Relaxed surfaces of Ta2N3 (Pnma)

Miller indices refer to the conventional cell with roughly a = 8.2 Å, b = 3.0 Å, c = 8.1 Å. A slab's termination, or an adsorbate's site, needn't be the most stable one. Unless it was free, the lattice is the bulk crystal's, which may come from another functional.

A (100) slab (24 N and 16 Ta atoms), relaxed in PBEsol:
40
Lattice="2.9724 0 0 0 8.0876 0 0 0 30.7474" pbc="T T F"
N 0.743 2.833 7.176
Ta 2.229 3.848 7.82
N 0.743 5.459 8.225
N 2.229 0.352 8.302
Ta 2.229 6.636 9.124
Ta 0.743 1.324 9.307
N 2.229 3.002 9.581
N 0.743 7.576 10.317
Ta 0.743 3.916 10.932
N 2.229 5.409 10.872
N 0.743 1.678 11.459
Ta 2.229 0.159 11.742
N 2.229 3.6 12.418
N 0.743 7.063 12.898
Ta 2.229 5.567 13.124
Ta 0.743 2.51 13.554
N 2.229 0.999 13.731
N 0.743 4.433 14.327
Ta 0.743 8.022 14.925
N 2.229 6.451 15.092
N 0.743 2.407 15.656
Ta 2.229 3.978 15.823
N 2.229 0.389 16.421
N 0.743 5.043 17.016
Ta 2.229 6.554 17.194
Ta 0.743 1.523 17.623
N 2.229 3.019 17.849
N 0.743 7.644 18.329
Ta 0.743 4.203 19.005
N 2.229 5.722 19.288
Ta 2.229 7.96 19.816
N 0.743 1.366 19.876
N 2.229 3.532 20.43
N 0.743 7.046 21.166
Ta 2.229 5.368 21.441
Ta 0.743 2.592 21.624
N 0.743 4.396 22.446
N 2.229 1.416 22.522
Ta 0.743 7.892 22.928
N 2.229 6.877 23.571

A (101) slab (24 N and 16 Ta atoms), relaxed in PBEsol:
40
Lattice="2.9724 0 0 0 11.4912 0 0 0 26.1708" pbc="T T F"
N 2.229 0.559 7.639
N 0.743 9.379 7.922
N 2.229 3.284 8.349
Ta 0.743 1.723 8.583
Ta 0.743 7.61 8.826
Ta 2.229 10.437 8.837
N 2.229 6.077 8.893
Ta 0.743 4.491 9.27
N 2.229 0.855 9.905
N 2.229 8.38 10.027
N 0.743 10.41 10.53
N 0.743 2.85 10.614
N 0.743 5.188 11.264
Ta 2.229 6.703 11.257
Ta 0.743 0.799 11.437
Ta 2.229 3.752 11.851
Ta 2.229 9.552 11.886
N 0.743 7.975 12.167
N 2.229 1.734 12.662
N 0.743 10.814 12.856
N 2.229 6.156 13.315
N 0.743 3.745 13.509
N 2.229 8.994 14.004
Ta 0.743 1.727 14.32
Ta 0.743 7.418 14.285
Ta 2.229 4.68 14.734
N 2.229 0.29 14.907
Ta 0.743 10.267 14.914
N 2.229 2.629 15.557
N 2.229 6.56 15.641
N 0.743 8.589 16.144
N 0.743 4.623 16.266
Ta 2.229 0.988 16.901
Ta 0.743 6.532 17.334
Ta 2.229 9.359 17.345
N 0.743 10.892 17.278
Ta 2.229 3.755 17.588
N 0.743 2.194 17.822
N 2.229 7.591 18.249
N 0.743 4.919 18.532

A (013) slab (72 N and 48 Ta atoms), relaxed in PBEsol:
120
Lattice="8.1632 0 0 0 12.0386 0 0 0 25.827" pbc="T T F"
N 1.47 0.426 6.804
N 2.612 6.445 6.804
Ta 2.573 1.783 7.617
N 3.747 3.518 7.587
Ta 4.172 5.616 7.625
Ta 1.509 7.802 7.617
N 0.335 9.538 7.587
Ta 8.073 11.635 7.625
N 7.067 1.451 7.772
N 5.178 7.47 7.772
N 6.049 4.717 7.972
N 6.196 10.736 7.972
N 4.326 0.893 8.136
N 1.106 3.288 8.056
N 7.918 6.913 8.136
N 2.975 9.308 8.056
Ta 5.612 2.638 8.424
Ta 8.013 4.865 8.382
Ta 6.633 8.658 8.424
Ta 4.232 10.884 8.382
Ta 0.149 1.891 9.467
Ta 3.932 7.91 9.467
N 2.247 1.709 9.616
Ta 2.526 3.833 9.57
N 3.743 5.684 9.562
N 1.834 7.728 9.616
Ta 1.555 9.852 9.57
N 0.338 11.703 9.562
N 7.17 3.616 9.774
N 5.075 9.635 9.774
N 1.048 5.266 10.053
N 3.033 11.285 10.053
N 6.339 1.137 10.204
N 4.519 3.167 10.194
N 5.906 7.156 10.204
N 7.726 9.186 10.194
Ta 4.235 1.02 10.304
Ta 8.01 7.039 10.304
Ta 5.694 5.001 10.366
Ta 6.55 11.02 10.366
Ta 1.556 0.037 11.446
Ta 2.526 6.057 11.446
Ta 0.197 3.94 11.529
Ta 3.884 9.959 11.529
N 0.354 1.81 11.646
N 3.728 7.829 11.646
N 2.304 3.856 11.665
N 7.197 5.763 11.705
N 1.777 9.875 11.665
N 5.047 11.783 11.705
N 3.097 1.417 12.1
N 4.493 5.365 12.126
N 0.984 7.436 12.1
N 7.752 11.385 12.126
Ta 4.284 3.254 12.31
N 6.414 3.29 12.257
N 5.831 9.309 12.257
Ta 7.961 9.273 12.31
Ta 6.575 1.134 12.405
Ta 5.67 7.153 12.405
Ta 1.588 2.24 13.422
Ta 2.493 8.259 13.422
Ta 3.879 0.12 13.517
Ta 0.202 6.14 13.517
N 1.749 0.084 13.57
N 2.333 6.104 13.57
N 5.066 1.957 13.727
N 0.411 4.028 13.701
N 7.179 7.976 13.727
N 3.67 10.047 13.701
N 3.116 3.63 14.122
N 0.966 9.649 14.122
N 7.809 1.564 14.181
N 6.386 5.537 14.162
N 4.435 7.583 14.181
N 5.859 11.556 14.162
Ta 4.279 5.453 14.298
Ta 7.966 11.472 14.298
Ta 6.608 3.337 14.382
Ta 5.637 9.356 14.382
Ta 3.928 2.354 15.523
Ta 1.613 4.392 15.462
Ta 0.153 8.373 15.523
Ta 2.469 10.412 15.462
N 3.645 0.207 15.633
N 1.824 2.237 15.623
N 0.437 6.226 15.633
N 2.257 8.256 15.623
N 5.13 4.127 15.774
N 7.115 10.147 15.774
N 3.088 5.777 16.053
N 0.993 11.797 16.053
N 5.916 1.665 16.212
N 6.329 7.684 16.212
N 7.825 3.709 16.265
Ta 6.608 5.56 16.257
N 4.42 9.728 16.265
Ta 5.637 11.58 16.257
Ta 8.014 1.483 16.361
Ta 4.231 7.502 16.361
Ta 2.552 0.735 17.403
Ta 3.931 4.528 17.445
Ta 1.53 6.755 17.403
Ta 0.151 10.548 17.445
N 3.837 2.48 17.691
N 0.245 8.5 17.691
N 7.057 0.086 17.771
N 5.188 6.105 17.771
N 1.967 4.676 17.855
N 2.114 10.696 17.855
N 1.096 1.923 18.055
N 2.985 7.942 18.055
Ta 5.591 1.591 18.21
Ta 0.09 3.777 18.202
N 7.828 5.875 18.24
Ta 6.654 7.61 18.21
Ta 3.992 9.797 18.202
N 4.416 11.894 18.24
N 6.693 2.948 19.023
N 5.552 8.967 19.023

A (201) slab (36 N and 24 Ta atoms), relaxed in PBEsol with the first 24 atoms held:
60
Lattice="2.9724 0 0 0 18.1184 0 0 0 26.7743" pbc="T T F"
Ta 2.229 2.453 11.395
Ta 2.229 17.638 11.506
N 0.743 3.97 11.923
N 0.743 0.971 12.005
Ta 2.229 9.487 11.964
N 0.743 16.124 12.037
N 2.229 11.565 12.095
N 0.743 13.729 12.276
Ta 0.743 6.47 12.41
Ta 2.229 15.055 13.183
N 2.229 7.796 13.317
N 0.743 9.96 13.498
N 2.229 2.436 13.587
N 2.229 5.401 13.556
Ta 0.743 12.038 13.628
N 2.229 17.555 13.67
Ta 0.743 3.887 14.087
Ta 0.743 0.954 14.197
N 2.229 13.301 14.499
N 0.743 15.444 14.738
Ta 2.229 9.673 15.039
Ta 2.229 6.74 15.15
N 0.743 11.19 15.566
Ta 2.229 16.708 15.608
N 0.743 1.19 7.605
Ta 2.229 2.284 8.399
N 2.229 4.333 8.479
N 0.743 7.084 8.675
Ta 0.743 17.653 8.983
Ta 2.229 7.929 9.562
N 2.229 16.232 9.6
N 2.229 0.715 9.796
Ta 0.743 4.84 9.791
N 0.743 2.78 9.891
N 2.229 13.26 9.936
N 2.229 10.245 9.958
Ta 0.743 11.738 10.545
Ta 0.743 14.698 10.466
N 2.229 6.131 10.791
N 0.743 8.245 11.167
N 0.743 8.238 15.691
N 2.229 0.629 15.765
N 0.743 2.701 15.782
N 0.743 5.257 15.853
Ta 0.743 13.714 16.034
Ta 2.229 3.885 16.6
N 2.229 14.99 16.981
N 2.229 12.616 17.137
N 0.743 17.14 17.07
Ta 0.743 1.183 17.439
Ta 0.743 8.166 17.656
N 2.229 6.92 17.756
Ta 0.743 11.292 17.798
N 2.229 9.761 17.9
N 2.229 2.416 18.006
Ta 2.229 16.738 18.614
Ta 2.229 13.87 18.779
N 0.743 0.008 19.125
N 0.743 12.474 19.334
N 0.743 15.324 19.294
